Relaxed surfaces of TbTaO4 (C2/c)

Miller indices refer to the conventional cell with roughly a = 7.0 Å, b = 11.0 Å, c = 5.1 Å, beta = 130.6°. A slab's termination, or an adsorbate's site, needn't be the most stable one. Unless it was free, the lattice is the bulk crystal's, which may come from another functional.

A (010) slab (16 O, 4 Ta and 4 Tb atoms), relaxed in r2SCAN:
24
Lattice="5.0697 0 0 -0.5059 5.3214 0 0 0 25.4839" pbc="T T F"
O 4.754 1.117 7.685
O 2.345 4.205 7.685
Tb 1.014 2.661 8.633
Ta 3.802 0 8.778
O 2.485 1.225 9.55
O 4.614 4.096 9.55
O 0.022 1.325 10.377
O 2.007 3.997 10.377
Ta 1.267 0 11.075
Tb 3.549 2.661 11.447
O 2.446 0.834 12.251
O -0.417 4.488 12.251
O -0.164 1.827 13.233
O 2.193 3.494 13.233
Tb 3.802 0 14.037
Ta 1.014 2.661 14.409
O 2.26 1.336 15.107
O -0.231 3.985 15.107
O 4.867 1.435 15.934
O 2.232 3.886 15.934
Ta 3.549 2.661 16.706
Tb 1.267 0 16.851
O 2.598 1.544 17.799
O 4.501 3.777 17.799
